Relaxed crystal structures

Si16C15N (I-43m), relaxed in r2SCAN:
{"group": "I-43m", "cell": {"a": 8.688}, "sites": [["N", "2a", 0, 0, 0], ["C", "6b", 0, 0.5, 0.5], ["C", "24g", 0.2488, 0.2488, -0.0004], ["Si", "8c", 0.1267, 0.1267, 0.1267], ["Si", "24g", 0.3747, 0.3747, 0.1249]]}

Si7C8P (F-43m), relaxed in r2SCAN:
{"group": "F-43m", "cell": {"a": 8.673}, "sites": [["P", "4a", 0, 0, 0], ["Si", "4b", 0.5, 0.5, 0.5], ["Si", "24g", -0.0031, 0.25, 0.25], ["C", "16e", 0.1226, 0.1226, 0.1226], ["C", "16e", 0.6248, 0.6248, 0.6248]]}

In3SnSi4O14 (P2), relaxed in r2SCAN:
{"group": "P2", "cell": {"a": 6.714, "b": 8.664, "c": 4.696, "beta": 102.27}, "sites": [["Sn", "1a", 0, 0.305, 0], ["In", "1a", 0, 0.6941, 0], ["In", "1c", 0.5, 0.8033, 0], ["In", "1c", 0.5, 0.1875, 0], ["Si", "2e", 0.2214, -0.0015, 0.4162], ["Si", "2e", 0.7187, 0.5005, 0.4106], ["O", "1b", 0, 0.0084, 0.5], ["O", "1d", 0.5, 0.5073, 0.5], ["O", "2e", 0.3854, -0.0074, 0.7237], ["O", "2e", 0.888, 0.4985, 0.7183], ["O", "2e", 0.254, 0.1557, 0.2372], ["O", "2e", 0.2316, 0.8438, 0.2206], ["O", "2e", 0.7379, 0.655, 0.2185], ["O", "2e", 0.7297, 0.3458, 0.2151]]}

Li3Mg3Pd3Si2P (Imm2), relaxed in r2SCAN:
{"group": "Imm2", "cell": {"a": 4.301, "b": 12.941, "c": 6.139}, "sites": [["P", "2a", 0, 0, 0], ["Si", "4d", 0, 0.3327, -0.0039], ["Mg", "2a", 0, 0, 0.4896], ["Mg", "4d", 0, 0.3336, 0.4999], ["Pd", "2b", 0, 0.5, 0.2329], ["Pd", "4d", 0, 0.1719, 0.2533], ["Li", "2b", 0, 0.5, 0.7444], ["Li", "4d", 0, 0.164, 0.7475]]}

Si13C12N (R3), relaxed in r2SCAN:
{"group": "R3", "cell": {"a": 11.065, "c": 7.521}, "sites": [["N", "3a", 0, 0, 0.0004], ["C", "9b", 0.077, 0.3064, 0.0012], ["C", "9b", 0.1542, 0.6151, -0.0018], ["C", "9b", 0.3063, 0.2299, 0], ["C", "9b", 0.5396, 0.155, 0.0017], ["Si", "3a", 0, 0, 0.2535], ["Si", "9b", 0.0767, 0.3083, 0.2512], ["Si", "9b", 0.1537, 0.6149, 0.2493], ["Si", "9b", 0.3077, 0.2309, 0.2501], ["Si", "9b", 0.5368, 0.1517, 0.2493]]}

Li4CuZnSi2 (P-4m2), relaxed in r2SCAN:
{"group": "P-4m2", "cell": {"a": 4.166, "c": 5.907}, "sites": [["Cu", "1a", 0, 0, 0], ["Zn", "1c", 0.5, 0.5, 0.5], ["Li", "1b", 0.5, 0.5, 0], ["Li", "1d", 0, 0, 0.5], ["Si", "2g", 0, 0.5, 0.2401], ["Li", "2g", 0, 0.5, 0.7592]]}

Li8Cu3AlSi4 (P-43m), relaxed in r2SCAN:
{"group": "P-43m", "cell": {"a": 5.883}, "sites": [["Al", "1a", 0, 0, 0], ["Cu", "3c", 0, 0.5, 0.5], ["Si", "4e", 0.2553, 0.2553, 0.2553], ["Li", "4e", 0.739, 0.739, 0.739], ["Li", "1b", 0.5, 0.5, 0.5], ["Li", "3d", 0.5, 0, 0]]}

Li4CuZnSi2 (P-4m2), relaxed in PBEsol:
{"group": "P-4m2", "cell": {"a": 4.141, "c": 5.871}, "sites": [["Cu", "1a", 0, 0, 0], ["Zn", "1c", 0.5, 0.5, 0.5], ["Li", "1b", 0.5, 0.5, 0], ["Li", "1d", 0, 0, 0.5], ["Si", "2g", 0, 0.5, 0.2395], ["Li", "2g", 0, 0.5, 0.7585]]}

Li4CuZnSi2 (I-42d), relaxed in r2SCAN:
{"group": "I-42d", "cell": {"a": 5.894, "c": 11.8}, "sites": [["Cu", "4a", 0, 0, 0], ["Zn", "4b", 0, 0, 0.5], ["Li", "8c", 0, 0, 0.2548], ["Si", "8d", 0.2376, 0.25, 0.125], ["Li", "8d", 0.7635, 0.25, 0.125]]}

Li4CuZnSi2 (P-6m2), relaxed in r2SCAN:
{"group": "P-6m2", "cell": {"a": 4.095, "c": 8.356}, "sites": [["Cu", "1a", 0, 0, 0], ["Zn", "1b", 0, 0, 0.5], ["Si", "1c", "1/3", "2/3", 0], ["Si", "1f", "2/3", "1/3", 0.5], ["Li", "2h", "1/3", "2/3", 0.328], ["Li", "2i", "2/3", "1/3", 0.1606]]}
